Relaxed crystal structures

K2AgP (Cmcm), relaxed in PBE:
{"group": "Cmcm", "cell": {"a": 9.929, "b": 7.727, "c": 6.054}, "sites": [["K", "8g", 0.1716, 0.3598, 0.25], ["Ag", "4a", 0, 0, 0], ["P", "4c", 0, 0.749, 0.25]]}

K2LiGaP2 (Ibam), relaxed in PBE:
{"group": "Ibam", "cell": {"a": 6.144, "b": 14.9, "c": 6.208}, "sites": [["K", "8j", 0.7328, 0.1716, 0], ["Li", "4b", 0.5, 0, 0.25], ["Ga", "4a", 0, 0, 0.25], ["P", "8j", 0.2238, 0.0894, 0]]}

K4BeP2 (R-3m), relaxed in PBE:
{"group": "R-3m", "cell": {"a": 5.602, "c": 25.258}, "sites": [["K", "6c", 0, 0, 0.2088], ["K", "6c", 0, 0, 0.3776], ["Be", "3a", 0, 0, 0], ["P", "6c", 0, 0, 0.079]]}

K3BP2 (Immm), relaxed in PBE:
{"group": "Immm", "cell": {"a": 5.146, "b": 7.645, "c": 9.264}, "sites": [["K", "2a", 0, 0, 0], ["K", "4j", 0.5, 0, 0.3026], ["B", "2c", 0.5, 0.5, 0], ["P", "4h", 0, 0.2327, 0.5]]}

K4CdP2 (R-3m), relaxed in PBE:
{"group": "R-3m", "cell": {"a": 5.723, "c": 27.292}, "sites": [["K", "6c", 0, 0, 0.2077], ["K", "6c", 0, 0, 0.3935], ["Cd", "3a", 0, 0, 0], ["P", "6c", 0, 0, 0.0886]]}
